Relaxed structures from a DFT study of Re at the coincidence interface of Cu(111) with β-Si3N4(0001)

They can include metastable forms and reference structures, such as a clean host or a free molecule. Learned potentials proposed many of the starting structures, and made any amorphous part.

A periodic cell (Cu107Re), relaxed in r2SCAN:
108
Lattice="10.727 0 0 0 10.727 0 0 0 10.727" pbc="T T T"
Cu 3.568 -0.001 0.001
Re 7.151 0 0
Cu 1.788 1.79 0
Cu 5.34 1.808 0.001
Cu 0.006 3.583 -0.001
Cu 3.567 3.583 0.001
Cu 7.15 3.583 0
Cu 1.787 5.363 0
Cu 5.361 5.364 0.001
Cu 8.94 5.363 -0.001
Cu 0.008 7.143 -0.001
Cu 3.568 7.144 0.001
Cu 7.152 7.144 0
Cu 1.787 8.936 0
Cu 5.343 8.917 0.002
Cu 8.962 8.918 -0.001
Cu 1.786 -0.001 1.791
Cu 5.341 -0.001 1.808
Cu 8.959 0.001 1.807
Cu 0.006 1.792 1.792
Cu 3.568 1.791 1.794
Cu 7.147 1.809 1.808
Cu 1.787 3.579 1.79
Cu 5.357 3.582 1.794
Cu 8.941 3.582 1.792
Cu 0.001 5.363 1.79
Cu 3.571 5.364 1.79
Cu 7.15 5.363 1.79
Cu 1.786 7.15 1.79
Cu 5.359 7.144 1.794
Cu 8.942 7.143 1.792
Cu 0.005 8.935 1.793
Cu 3.568 8.934 1.793
Cu 7.151 8.918 1.809
Cu 0.007 0 3.583
Cu 7.15 0 3.582
Cu 1.786 1.791 3.578
Cu 5.358 1.792 3.583
Cu 8.941 1.792 3.581
Cu 0 3.579 3.578
Cu 3.572 3.578 3.577
Cu 7.15 3.583 3.583
Cu 1.786 5.364 3.577
Cu 5.361 5.362 3.579
Cu 8.941 5.364 3.579
Cu 0.001 7.149 3.578
Cu 3.574 7.148 3.579
Cu 7.15 7.144 3.584
Cu 1.788 8.935 3.58
Cu 5.359 8.935 3.583
Cu 8.942 8.935 3.581
Cu 3.567 10.726 3.584
Cu 1.787 0 5.364
Cu 5.36 0 5.364
Cu 8.941 -0.001 5.363
Cu 0 1.791 5.362
Cu 3.572 1.791 5.364
Cu 7.151 1.79 5.363
Cu 1.786 3.579 5.363
Cu 5.361 3.576 5.364
Cu 8.941 3.579 5.364
Cu 0.001 5.364 5.363
Cu 3.574 5.362 5.364
Cu 7.151 5.363 5.364
Cu 1.788 7.148 5.364
Cu 5.361 7.148 5.363
Cu 8.941 7.15 5.364
Cu 0.002 8.936 5.364
Cu 3.575 8.936 5.365
Cu 7.151 8.937 5.364
Cu 0.008 0.001 7.143
Cu 3.568 0 7.144
Cu 7.152 -0.001 7.145
Cu 1.786 1.792 7.147
Cu 5.36 1.791 7.146
Cu 8.943 1.792 7.144
Cu 0.001 3.578 7.148
Cu 3.574 3.578 7.149
Cu 7.152 3.583 7.143
Cu 1.788 5.362 7.15
Cu 5.361 5.363 7.148
Cu 8.941 5.364 7.148
Cu 0.002 7.148 7.15
Cu 3.574 7.148 7.15
Cu 7.151 7.143 7.144
Cu 1.788 8.936 7.149
Cu 5.36 8.934 7.146
Cu 8.944 8.935 7.144
Cu 1.788 0 8.936
Cu 8.961 0 8.919
Cu 0.007 1.793 8.934
Cu 3.569 1.791 8.934
Cu 7.151 1.808 8.918
Cu 1.789 3.577 8.937
Cu 5.359 3.584 8.935
Cu 8.942 3.582 8.933
Cu 0.003 5.362 8.937
Cu 3.574 5.363 8.937
Cu 7.152 5.364 8.937
Cu 1.787 7.148 8.937
Cu 5.36 7.144 8.935
Cu 8.944 7.144 8.934
Cu 0.007 8.935 8.934
Cu 3.569 8.934 8.935
Cu 7.155 8.918 8.919
Cu 5.343 10.726 8.92
Cu 0.007 0 10.726
Cu 8.958 1.809 10.725

A periodic cell (Cu108Re), relaxed in r2SCAN:
109
Lattice="10.727 0 0 0 10.727 0 0 0 10.727" pbc="T T T"
Cu 1.744 1.787 0.002
Cu 1.745 5.385 0.003
Cu 3.681 8.948 1.506
Cu 10.548 8.951 1.522
Cu 5.352 0.04 1.745
Cu 8.858 0.053 1.736
Cu 3.533 1.832 1.739
Cu 7.106 1.826 1.748
Cu 10.688 1.828 1.742
Cu 5.322 3.586 1.746
Cu 8.897 3.586 1.749
Cu 3.532 5.337 1.739
Cu 7.107 5.346 1.748
Cu 10.689 5.342 1.742
Cu 5.352 7.129 1.747
Cu 8.863 7.117 1.738
Cu 1.746 3.584 1.77
Cu 7.099 8.948 1.751
Cu 1.757 7.239 1.855
Cu 1.758 10.66 1.856
Cu 7.09 0.041 3.568
Cu 3.685 0.283 3.566
Cu 10.55 0.261 3.568
Cu 1.748 1.829 3.566
Cu 5.39 1.888 3.568
Cu 8.831 1.876 3.567
Cu 3.542 3.586 3.566
Cu 7.114 3.586 3.568
Cu 10.678 3.584 3.566
Cu 1.748 5.341 3.566
Cu 5.391 5.285 3.568
Cu 8.833 5.293 3.567
Cu 3.681 6.889 3.566
Cu 10.551 6.906 3.57
Cu 7.098 7.129 3.569
Cu 0.757 8.945 3.56
Cu 5.324 8.947 3.567
Cu 2.858 8.951 3.569
Re 8.905 8.95 3.569
Cu 1.758 7.238 5.278
Cu 1.761 10.66 5.278
Cu 5.348 0.042 5.388
Cu 8.855 0.054 5.398
Cu 3.532 1.834 5.395
Cu 7.104 1.825 5.388
Cu 10.689 1.829 5.391
Cu 1.745 3.586 5.364
Cu 5.32 3.587 5.388
Cu 8.896 3.583 5.386
Cu 3.53 5.339 5.395
Cu 7.107 5.345 5.388
Cu 10.688 5.339 5.392
Cu 5.352 7.127 5.387
Cu 8.859 7.119 5.4
Cu 7.091 8.949 5.385
Cu 3.686 8.946 5.629
Cu 10.552 8.951 5.604
Cu 1.744 1.787 7.132
Cu 1.744 5.384 7.132
Cu 3.531 0.05 7.178
Cu 7.104 0.041 7.171
Cu 10.689 0.046 7.173
Cu 5.316 1.817 7.162
Cu 8.9 1.819 7.165
Cu 3.518 3.587 7.162
Cu 7.109 3.584 7.164
Cu 10.698 3.585 7.161
Cu 5.318 5.353 7.164
Cu 8.9 5.351 7.165
Cu 3.533 7.119 7.18
Cu 7.106 7.13 7.171
Cu 10.688 7.126 7.172
Cu 1.749 8.949 7.174
Cu 5.39 8.948 7.234
Cu 8.832 8.95 7.219
Cu 1.744 0.019 8.929
Cu 5.321 0.042 8.931
Cu 8.896 0.04 8.93
Cu 3.518 1.817 8.93
Cu 7.108 1.816 8.931
Cu 10.699 1.814 8.931
Cu 1.743 3.587 8.931
Cu 5.312 3.584 8.931
Cu 8.907 3.585 8.931
Cu 3.519 5.353 8.932
Cu 7.11 5.352 8.93
Cu 10.699 5.358 8.93
Cu 5.323 7.128 8.933
Cu 8.897 7.131 8.929
Cu 1.745 7.152 8.93
Cu 3.542 8.948 8.931
Cu 7.114 8.949 8.931
Cu 10.679 8.949 8.929
Cu 5.391 8.948 10.631
Cu 8.832 8.948 10.638
Cu 7.107 0.041 10.692
Cu 10.688 0.046 10.685
Cu 3.531 0.051 10.682
Cu 5.317 1.817 10.699
Cu 8.902 1.819 10.695
Cu 3.519 3.585 10.699
Cu 7.11 3.585 10.697
Cu 10.698 3.586 10.701
Cu 5.318 5.353 10.699
Cu 8.902 5.351 10.696
Cu 3.533 7.12 10.683
Cu 7.108 7.129 10.692
Cu 10.688 7.125 10.685
Cu 1.748 8.949 10.686

A periodic cell (Cu59N32ReSi24, net moment 0.9 μB), relaxed in r2SCAN with the first 23 atoms held:
116
Lattice="7.5849 0 0 -3.7924 6.5687 0 0 0 25.8632" pbc="T T T"
N 2.398 0.211 22.353
N 6.218 1.977 22.353
Si 0.215 2.674 22.405
N 0.006 4.386 22.438
N 2.779 4.402 22.353
Si -1.581 5.061 22.405
Si 1.384 5.423 22.405
Si 2.376 1.151 23.797
Si 5.415 1.488 23.797
N 1.024 2.183 23.835
N 3.799 2.197 23.798
Si 3.604 3.951 23.797
N -2.411 4.607 23.835
N 1.406 6.37 23.835
Cu 0.073 2.855 25.473
Cu -1.353 5.094 25.473
Cu 1.299 5.21 25.473
Cu 3.699 0.677 25.832
Cu 5.165 2.87 25.832
Cu 2.532 3.043 25.832
Cu 1.276 0.68 25.851
Cu 6.373 0.77 25.851
Cu 3.747 5.14 25.851
Cu 0.013 4.393 1.668
Cu 5.06 0.003 1.948
Cu 1.275 2.215 1.946
Cu -2.501 4.39 1.94
Cu 0.009 0.013 2.002
Cu -1.207 2.223 1.958
Cu 3.803 2.205 1.977
Cu 2.502 4.421 1.959
Cu -1.258 6.533 1.96
Cu 0.019 1.488 4.015
Cu 2.54 1.466 4.001
Cu 5.08 1.482 4.003
Cu -1.232 3.685 3.967
Cu 1.259 3.682 3.972
Cu 3.804 3.681 3.996
Cu 0.016 5.84 3.976
Cu -2.51 5.852 4.019
Cu 2.535 5.858 4.022
Cu 2.541 2.946 6.025
Cu 5.077 2.959 6.043
Cu 1.279 0.758 6.065
Cu 3.811 0.752 6.06
Cu 6.339 0.757 6.063
Cu 0.012 2.956 6.055
Cu -1.244 5.136 6.067
Cu 1.272 5.141 6.065
Cu 3.813 5.138 6.064
Cu 0.021 0.026 8.119
Cu 2.539 0.039 8.142
Cu 5.083 0.045 8.126
Cu -1.259 2.226 8.107
Cu 1.287 2.224 8.087
Cu 3.809 2.23 8.101
Cu -2.516 4.42 8.126
Cu 0.014 4.417 8.129
Cu 2.554 4.402 8.086
Cu 0.019 1.522 10.128
Cu 1.274 3.68 10.133
Cu 2.546 1.533 10.181
Cu 5.051 1.519 10.204
Cu -1.241 3.716 10.162
Cu 3.818 3.69 10.182
Cu 2.538 5.814 10.161
Cu -2.494 5.892 10.233
Cu 0.043 5.876 10.174
Cu 3.726 0.726 12.232
Re 6.29 0.761 12.204
Cu 1.205 0.942 12.241
Cu 2.486 3.04 12.216
Cu 5.153 3.102 12.248
Cu 3.925 5.187 12.253
N 0.027 4.409 13.467
N 2.423 0.168 13.636
Si 0.278 2.679 13.609
Si -1.621 5.011 13.601
Si 1.404 5.537 13.584
N 6.196 2.067 13.706
N 2.715 4.389 13.662
N 3.766 2.2 15.019
Si 2.394 1.144 15.071
Si 5.341 1.522 15.134
N 1.002 2.172 15.114
Si 3.576 3.921 15.082
N -2.414 4.601 15.118
N 1.39 6.378 15.138
N 2.383 0.225 16.549
N -0.001 4.384 16.526
N 6.189 1.977 16.571
Si 0.19 2.671 16.56
N 2.788 4.399 16.558
Si -1.585 5.072 16.558
Si 1.386 5.412 16.564
Si 2.403 1.165 18.003
Si 5.373 1.508 18.022
N 1 2.179 18.012
N 3.79 2.195 17.999
Si 3.595 3.911 18.007
N -2.41 4.618 18.016
N 1.406 6.356 18.021
N 2.385 0.223 19.458
N 6.207 1.963 19.467
Si 0.202 2.671 19.473
N 0.002 4.384 19.474
N 2.79 4.4 19.462
Si -1.582 5.069 19.472
Si 1.387 5.414 19.476
Si 2.407 1.169 20.909
Si 5.38 1.505 20.915
N 1.009 2.185 20.925
N 3.796 2.195 20.933
Si 3.603 3.912 20.911
N -2.404 4.616 20.926
N 1.407 6.356 20.927

A periodic cell (Cu59N32ReSi24, net moment 0.2 μB), relaxed in r2SCAN with the first 23 atoms held:
116
Lattice="7.5849 0 0 -3.7924 6.5687 0 0 0 25.8632" pbc="T T T"
N 2.398 0.211 22.353
N 6.218 1.977 22.353
Si 0.215 2.674 22.405
N 0.006 4.386 22.438
N 2.779 4.402 22.353
Si -1.581 5.061 22.405
Si 1.384 5.423 22.405
Si 2.376 1.151 23.797
Si 5.415 1.488 23.797
N 1.024 2.183 23.835
N 3.799 2.197 23.798
Si 3.604 3.951 23.797
N -2.411 4.607 23.835
N 1.406 6.37 23.835
Cu 0.073 2.855 25.473
Cu -1.353 5.094 25.473
Cu 1.299 5.21 25.473
Cu 3.699 0.677 25.832
Cu 5.165 2.87 25.832
Cu 2.532 3.043 25.832
Cu 1.276 0.68 25.851
Cu 6.373 0.77 25.851
Cu 3.747 5.14 25.851
Cu -0.013 4.388 1.674
Cu 5.034 0 1.949
Cu 1.242 2.214 1.941
Cu 7.575 0.009 2.004
Cu -1.236 2.214 1.969
Cu 3.781 2.2 1.982
Cu 2.476 4.416 1.961
Cu 5.052 4.384 1.952
Cu -1.281 6.528 1.959
Cu -0.033 1.479 4.026
Cu 2.483 1.462 3.994
Cu 5.03 1.472 4.015
Cu -1.286 3.674 3.982
Cu 1.205 3.672 3.975
Cu 3.75 3.672 4.015
Cu -2.56 5.846 4.028
Cu -0.035 5.833 3.981
Cu 2.485 5.854 4.02
Cu 3.735 0.747 6.05
Cu 2.463 2.931 6.047
Cu 1.199 0.749 6.078
Cu 6.269 0.748 6.082
Cu -0.057 2.941 6.074
Cu 5.005 2.944 6.065
Cu -1.318 5.126 6.072
Cu 1.202 5.125 6.064
Cu 3.737 5.133 6.073
Cu 2.447 0.038 8.123
Cu 4.985 0.032 8.108
Cu 1.186 2.205 8.128
Cu 3.722 2.213 8.113
Cu 6.247 2.217 8.148
Cu -0.079 4.397 8.126
Cu 2.465 4.387 8.112
Cu 4.979 4.411 8.127
Cu 7.5 0.022 8.172
Cu -0.115 5.852 10.131
Cu 2.451 1.514 10.203
Cu 4.948 1.508 10.218
Cu -1.355 3.7 10.173
Cu 1.147 3.664 10.171
Cu 3.727 3.662 10.211
Cu -2.592 5.88 10.202
Cu -0.09 1.52 10.257
Re 2.393 5.847 10.273
Cu 3.773 0.603 12.223
Cu 1.176 0.876 12.247
Cu 2.376 3.021 12.225
Cu 3.963 5.101 12.245
Cu 6.223 0.649 12.281
Cu 5.149 2.979 12.271
N 0.016 4.403 13.506
N 2.428 0.163 13.637
Si 0.299 2.68 13.63
Si -1.628 5.011 13.62
Si 1.394 5.483 13.606
N 6.266 2.049 13.669
N 2.73 4.38 13.661
N 3.815 2.189 14.992
Si 2.431 1.147 15.07
Si 5.413 1.528 15.082
N 1.048 2.184 15.129
Si 3.591 3.905 15.082
N -2.409 4.601 15.13
N 1.424 6.377 15.111
N 2.409 0.225 16.549
N 0.016 4.387 16.525
N 6.218 1.969 16.558
Si 0.216 2.672 16.562
N 2.799 4.391 16.554
Si -1.569 5.072 16.561
Si 1.403 5.414 16.552
Si 2.421 1.167 18.002
Si 5.391 1.51 18.005
N 1.018 2.18 18.018
N 3.807 2.196 17.992
Si 3.607 3.912 18.005
N -2.398 4.621 18.017
N 1.421 6.357 18.011
N 2.398 0.224 19.459
N 6.216 1.963 19.461
Si 0.211 2.671 19.473
N 0.011 4.385 19.473
N 2.799 4.402 19.459
Si -1.573 5.07 19.473
Si 1.395 5.416 19.469
Si 2.412 1.17 20.909
Si 5.385 1.506 20.909
N 1.013 2.185 20.927
N 3.801 2.197 20.932
Si 3.606 3.914 20.91
N -2.4 4.617 20.926
N 1.412 6.356 20.924

A periodic cell (Cu59N32ReSi24), relaxed in r2SCAN with the first 23 atoms held:
116
Lattice="7.5849 0 0 -3.7924 6.5687 0 0 0 25.8632" pbc="T T T"
N 2.398 0.211 22.353
N 6.218 1.977 22.353
Si 0.215 2.674 22.405
N 0.006 4.386 22.438
N 2.779 4.402 22.353
Si -1.581 5.061 22.405
Si 1.384 5.423 22.405
Si 2.376 1.151 23.797
Si 5.415 1.488 23.797
N 1.024 2.183 23.835
N 3.799 2.197 23.798
Si 3.604 3.951 23.797
N -2.411 4.607 23.835
N 1.406 6.37 23.835
Cu 0.073 2.855 25.473
Cu -1.353 5.094 25.473
Cu 1.299 5.21 25.473
Cu 3.699 0.677 25.832
Cu 5.165 2.87 25.832
Cu 2.532 3.043 25.832
Cu 1.276 0.68 25.851
Cu 6.373 0.77 25.851
Cu 3.747 5.14 25.851
Cu -0.004 4.392 1.669
Cu 5.04 0.006 1.95
Cu 1.252 2.218 1.942
Cu -2.526 4.389 1.945
Cu -0.004 0.014 2.006
Cu -1.227 2.218 1.961
Cu 3.788 2.205 1.978
Cu 2.483 4.422 1.962
Cu -1.275 6.533 1.962
Cu -0.018 1.491 4.023
Cu 2.502 1.475 3.998
Cu 5.047 1.486 4.012
Cu -1.27 3.683 3.958
Cu 1.223 3.683 3.972
Cu 3.765 3.682 4.01
Cu -0.017 5.842 3.98
Cu -2.548 5.855 4.026
Cu 2.499 5.866 4.027
Cu 3.763 0.755 6.043
Cu 2.485 2.954 6.049
Cu 1.221 0.762 6.064
Cu 6.289 0.764 6.086
Cu -0.045 2.963 6.054
Cu 5.028 2.961 6.055
Cu -1.297 5.13 6.052
Cu 1.228 5.138 6.072
Cu 3.758 5.146 6.085
Cu 2.467 0.03 8.09
Cu 5.022 0.045 8.128
Cu 1.195 2.232 8.092
Cu 3.755 2.228 8.097
Cu 6.273 2.23 8.147
Cu -0.049 4.422 8.121
Cu 2.494 4.429 8.143
Cu 5.005 4.43 8.131
Cu 7.533 0.041 8.167
Cu -0.049 5.889 10.133
Cu -0.071 1.538 10.246
Cu 5.006 1.501 10.215
Re 2.472 1.565 10.182
Cu -1.307 3.728 10.173
Cu 1.179 3.738 10.155
Cu 3.79 3.715 10.216
Cu 2.471 5.864 10.246
Cu -2.545 5.897 10.254
Cu 3.747 0.64 12.237
Cu 6.208 0.623 12.248
Cu 2.428 3.024 12.232
Cu 1.181 0.878 12.284
Cu 5.134 2.995 12.265
Cu 3.925 5.125 12.26
N 0.019 4.398 13.489
Si 0.292 2.686 13.645
Si -1.631 4.985 13.617
Si 1.385 5.502 13.613
N 2.416 0.136 13.666
N 6.265 2.05 13.651
N 2.711 4.383 13.672
N 3.809 2.185 14.989
Si 2.43 1.136 15.081
Si 5.411 1.528 15.075
N 1.048 2.182 15.13
Si 3.581 3.902 15.084
N -2.413 4.585 15.13
N 1.418 6.381 15.126
N 0.013 4.386 16.522
N 2.401 0.22 16.558
N 6.217 1.969 16.555
Si 0.213 2.671 16.566
N 2.796 4.389 16.558
Si -1.574 5.067 16.561
Si 1.401 5.415 16.558
Si 2.418 1.164 18.007
Si 5.39 1.508 18.003
N 1.016 2.18 18.019
N 3.804 2.193 17.991
Si 3.605 3.909 18.008
N -2.4 4.616 18.018
N 1.42 6.356 18.015
N 2.395 0.222 19.462
N 6.214 1.963 19.46
Si 0.209 2.671 19.474
N 0.01 4.385 19.473
N 2.797 4.4 19.461
Si -1.575 5.069 19.474
Si 1.395 5.415 19.472
Si 2.411 1.169 20.911
Si 5.384 1.506 20.909
N 1.012 2.185 20.927
N 3.8 2.196 20.931
Si 3.606 3.913 20.911
N -2.4 4.616 20.926
N 1.412 6.356 20.925

A periodic cell (Cu59N32ReSi24, net moment 1.5 μB), relaxed in r2SCAN with the first 23 atoms held:
116
Lattice="7.5849 0 0 -3.7924 6.5687 0 0 0 25.8632" pbc="T T T"
N 2.398 0.211 22.353
N 6.218 1.977 22.353
Si 0.215 2.674 22.405
N 0.006 4.386 22.438
N 2.779 4.402 22.353
Si -1.581 5.061 22.405
Si 1.384 5.423 22.405
Si 2.376 1.151 23.797
Si 5.415 1.488 23.797
N 1.024 2.183 23.835
N 3.799 2.197 23.798
Si 3.604 3.951 23.797
N -2.411 4.607 23.835
N 1.406 6.37 23.835
Cu 0.073 2.855 25.473
Cu -1.353 5.094 25.473
Cu 1.299 5.21 25.473
Cu 3.699 0.677 25.832
Cu 5.165 2.87 25.832
Cu 2.532 3.043 25.832
Cu 1.276 0.68 25.851
Cu 6.373 0.77 25.851
Cu 3.747 5.14 25.851
Cu 0.014 4.366 1.671
Cu 1.278 2.186 1.949
Cu -2.502 4.362 1.947
Cu 1.269 6.544 1.943
Cu -1.207 2.193 1.962
Cu 3.803 2.174 1.978
Cu 2.507 4.393 1.968
Cu -1.256 6.503 1.954
Cu -3.781 6.558 2.005
Cu 0.021 1.437 4.029
Cu 2.54 1.415 4.006
Cu 5.082 1.43 4.008
Cu -1.231 3.627 3.97
Cu 1.263 3.626 3.975
Cu 3.805 3.626 4.004
Cu -2.509 5.804 4.019
Cu 0.02 5.785 3.967
Cu 2.537 5.811 4.024
Cu 3.814 0.671 6.049
Cu 2.54 2.875 6.044
Cu -1.241 5.053 6.041
Cu 1.275 0.682 6.076
Cu 6.34 0.684 6.081
Cu 0.016 2.879 6.074
Cu 5.081 2.88 6.056
Cu 1.277 5.061 6.061
Cu 3.811 5.068 6.067
Cu 1.284 2.124 8.115
Cu 3.813 2.12 8.089
Cu 0.02 4.322 8.123
Cu 2.556 4.327 8.114
Cu 5.078 4.324 8.109
Cu -1.25 6.491 8.095
Cu 1.293 6.503 8.132
Cu 6.342 2.119 8.151
Cu 3.804 6.509 8.161
Cu 2.555 1.342 10.128
Cu 5.068 1.378 10.195
Cu -1.238 3.588 10.169
Cu 1.269 3.592 10.152
Cu 3.837 3.56 10.15
Cu -2.498 5.75 10.188
Cu 0.025 5.754 10.162
Cu 0.034 1.414 10.263
Cu 2.532 5.746 10.256
Cu 1.241 0.615 12.227
Cu 3.825 0.646 12.235
Cu 6.292 0.558 12.246
Re 2.411 2.874 12.18
Cu 3.982 4.986 12.22
Cu 5.142 2.849 12.255
N -0.036 4.428 13.532
N 6.326 2.011 13.638
Si 0.336 2.716 13.622
N 2.657 4.35 13.627
Si -1.654 5.072 13.622
Si 1.318 5.529 13.601
N 2.495 0.198 13.699
N 3.833 2.222 14.998
Si 2.443 1.184 15.106
Si 5.443 1.544 15.06
N 1.054 2.209 15.148
Si 3.572 3.928 15.084
N -2.449 4.654 15.118
N 1.433 6.393 15.117
N -0.001 4.408 16.523
N 2.413 0.246 16.566
N 6.217 1.988 16.553
Si 0.213 2.692 16.569
N 2.781 4.405 16.553
Si -1.584 5.097 16.558
Si 1.388 5.435 16.556
Si 2.416 1.184 18.016
Si 5.387 1.525 18.001
N 1.014 2.199 18.025
N 3.802 2.212 17.991
Si 3.598 3.926 18.004
N -2.41 4.639 18.011
N 1.418 6.372 18.014
N 2.393 0.233 19.463
N 6.211 1.974 19.46
Si 0.206 2.683 19.478
N 0.005 4.397 19.471
N 2.793 4.411 19.459
Si -1.58 5.08 19.471
Si 1.39 5.427 19.471
Si 2.409 1.175 20.914
Si 5.382 1.511 20.909
N 1.011 2.19 20.928
N 3.798 2.202 20.931
Si 3.604 3.919 20.909
N -2.402 4.622 20.923
N 1.41 6.361 20.927

A periodic cell (Cu59N32ReSi24, net moment 1.4 μB), relaxed in r2SCAN with the first 23 atoms held:
116
Lattice="7.5849 0 0 -3.7924 6.5687 0 0 0 25.8632" pbc="T T T"
N 2.398 0.211 22.353
N 6.218 1.977 22.353
Si 0.215 2.674 22.405
N 0.006 4.386 22.438
N 2.779 4.402 22.353
Si -1.581 5.061 22.405
Si 1.384 5.423 22.405
Si 2.376 1.151 23.797
Si 5.415 1.488 23.797
N 1.024 2.183 23.835
N 3.799 2.197 23.798
Si 3.604 3.951 23.797
N -2.411 4.607 23.835
N 1.406 6.37 23.835
Cu 0.073 2.855 25.473
Cu -1.353 5.094 25.473
Cu 1.299 5.21 25.473
Cu 3.699 0.677 25.832
Cu 5.165 2.87 25.832
Cu 2.532 3.043 25.832
Cu 1.276 0.68 25.851
Cu 6.373 0.77 25.851
Cu 3.747 5.14 25.851
Cu 0 4.368 1.672
Cu 1.262 2.19 1.95
Cu 1.256 6.544 1.946
Cu -1.223 2.197 1.971
Cu 3.791 2.179 1.983
Cu -2.514 4.362 1.952
Cu 2.495 4.397 1.967
Cu -1.268 6.507 1.96
Cu 3.792 6.562 2.006
Cu -0.006 1.44 4.031
Cu 2.513 1.423 4.014
Cu 5.054 1.431 4.012
Cu -1.259 3.636 3.985
Cu 1.236 3.633 3.975
Cu 3.777 3.631 4.016
Cu -2.535 5.807 4.022
Cu -0.008 5.792 3.978
Cu 2.511 5.816 4.03
Cu 1.241 0.692 6.085
Cu 3.777 0.685 6.064
Cu 6.304 0.688 6.084
Cu -0.016 2.885 6.07
Cu 2.502 2.884 6.062
Cu 5.042 2.888 6.059
Cu -1.281 5.069 6.069
Cu 1.244 5.07 6.07
Cu 3.771 5.069 6.085
Cu 1.242 2.133 8.144
Cu 3.776 2.138 8.114
Cu 6.285 2.125 8.126
Cu -0.024 4.326 8.119
Cu 5.025 4.332 8.128
Cu -1.294 6.517 8.131
Cu 1.246 6.521 8.138
Cu 3.763 6.503 8.148
Cu 2.497 4.319 8.175
Cu -0.08 1.359 10.201
Cu 2.546 1.387 10.195
Cu 5.011 1.403 10.21
Cu -1.316 3.602 10.158
Cu 3.785 3.587 10.234
Cu -2.527 5.791 10.233
Cu -0.022 5.763 10.167
Re 1.188 3.525 10.291
Cu 2.47 5.75 10.271
Cu 3.793 0.6 12.235
Cu 6.249 0.601 12.247
Cu 1.187 0.909 12.22
Cu 5.171 2.966 12.244
Cu 3.956 5.11 12.248
Cu 2.508 2.969 12.334
N -0.001 4.412 13.495
N 2.417 0.182 13.635
N 6.264 2.034 13.646
Si 0.285 2.688 13.608
Si -1.644 5.031 13.603
Si 1.361 5.507 13.627
N 2.721 4.435 13.677
N 3.802 2.216 14.975
Si 2.423 1.162 15.066
Si 5.403 1.546 15.072
N 1.039 2.202 15.112
Si 3.586 3.937 15.087
N -2.41 4.614 15.121
N 1.399 6.398 15.127
N 2.401 0.24 16.544
N 6.21 1.984 16.55
N 0.011 4.4 16.521
Si 0.209 2.685 16.553
N 2.795 4.411 16.559
Si -1.573 5.087 16.555
Si 1.396 5.43 16.561
Si 2.415 1.178 18
Si 5.387 1.522 18.002
N 1.012 2.191 18.01
N 3.802 2.208 17.985
Si 3.606 3.924 18.006
N -2.4 4.631 18.011
N 1.417 6.369 18.016
N 2.394 0.232 19.455
N 6.213 1.971 19.459
Si 0.208 2.678 19.47
N 0.01 4.393 19.47
N 2.797 4.409 19.46
Si -1.575 5.078 19.47
Si 1.394 5.423 19.472
Si 2.41 1.173 20.91
Si 5.384 1.51 20.909
N 1.011 2.188 20.924
N 3.8 2.2 20.929
Si 3.606 3.917 20.91
N -2.4 4.621 20.922
N 1.411 6.36 20.926

A periodic cell (Cu60N32ReSi24), relaxed in r2SCAN with the first 23 atoms held:
117
Lattice="7.5849 0 0 -3.7924 6.5687 0 0 0 25.8632" pbc="T T T"
N 2.398 0.211 22.353
N 6.218 1.977 22.353
Si 0.215 2.674 22.405
N 0.006 4.386 22.438
N 2.779 4.402 22.353
Si -1.581 5.061 22.405
Si 1.384 5.423 22.405
Si 2.376 1.151 23.797
Si 5.415 1.488 23.797
N 1.024 2.183 23.835
N 3.799 2.197 23.798
Si 3.604 3.951 23.797
N -2.411 4.607 23.835
N 1.406 6.37 23.835
Cu 0.073 2.855 25.473
Cu -1.353 5.094 25.473
Cu 1.299 5.21 25.473
Cu 3.699 0.677 25.832
Cu 5.165 2.87 25.832
Cu 2.532 3.043 25.832
Cu 1.276 0.68 25.851
Cu 6.373 0.77 25.851
Cu 3.747 5.14 25.851
Cu 0.006 4.386 1.661
Cu 1.265 2.21 1.934
Cu -2.509 4.384 1.933
Cu 1.261 6.564 1.934
Cu 0.006 0.007 1.997
Cu -1.212 2.217 1.957
Cu 3.798 2.197 1.968
Cu 2.494 4.416 1.955
Cu -1.263 6.526 1.955
Cu 0.008 1.477 4.009
Cu 2.525 1.46 3.985
Cu 5.07 1.469 3.985
Cu -1.245 3.674 3.957
Cu 1.245 3.667 3.954
Cu 3.79 3.668 3.983
Cu -2.522 5.84 4.008
Cu 0.006 5.825 3.957
Cu 2.52 5.85 4.008
Cu 1.265 0.739 6.045
Cu 3.799 0.734 6.02
Cu 6.323 0.743 6.046
Cu -0.002 2.939 6.043
Cu 2.52 2.929 6.019
Cu 5.06 2.938 6.019
Cu -1.256 5.118 6.042
Cu 1.259 5.113 6.043
Cu 3.79 5.12 6.043
Cu -0.004 0.012 8.093
Cu 2.535 0.024 8.089
Cu 5.066 0.013 8.082
Cu 1.256 2.193 8.082
Cu 3.79 2.201 8.067
Cu 6.302 2.206 8.089
Cu -2.538 4.402 8.081
Cu -0.004 4.392 8.103
Cu 2.529 4.377 8.09
Cu -0.071 1.492 10.137
Cu 2.53 1.506 10.142
Cu 5.021 1.464 10.146
Cu 1.233 3.645 10.123
Cu 3.812 3.642 10.142
Cu -1.274 3.695 10.121
Cu 0.023 5.841 10.121
Cu 2.539 5.785 10.138
Cu -2.486 5.902 10.134
Cu 6.16 0.553 12.12
Cu 1.179 0.975 12.119
Cu 4.038 5.077 12.12
Cu 3.717 0.635 12.187
Cu 5.189 2.922 12.187
Cu 2.472 3.049 12.186
Si 0.348 2.673 13.524
Si -1.656 4.95 13.522
Si 1.319 5.547 13.523
N 0.003 4.391 13.58
N 2.288 0.127 13.697
N 6.344 1.933 13.699
N 2.753 4.541 13.698
Re 0.002 0.01 14.293
N 3.796 2.2 14.983
Si 2.456 1.113 15.096
Si 5.407 1.582 15.097
N 0.951 2.003 15.124
Si 3.525 3.903 15.096
N -2.537 4.761 15.123
N 1.595 6.403 15.124
N 0.004 4.388 16.476
N 2.485 0.222 16.579
N 6.165 2.052 16.58
Si 0.192 2.666 16.569
N 2.74 4.324 16.58
Si -1.581 5.087 16.568
Si 1.402 5.412 16.569
Si 2.42 1.17 18.028
Si 5.377 1.52 18.029
N 0.998 2.162 18.009
N 3.797 2.199 18.006
Si 3.595 3.906 18.028
N -2.42 4.641 18.009
N 1.435 6.361 18.01
N 0.005 4.387 19.441
N 2.394 0.224 19.466
N 6.208 1.969 19.467
Si 0.204 2.671 19.479
N 2.79 4.4 19.467
Si -1.581 5.074 19.478
Si 1.392 5.418 19.479
Si 2.41 1.171 20.924
Si 5.381 1.508 20.925
N 1.012 2.188 20.918
N 3.798 2.197 20.922
Si 3.603 3.913 20.924
N -2.401 4.614 20.918
N 1.406 6.357 20.919
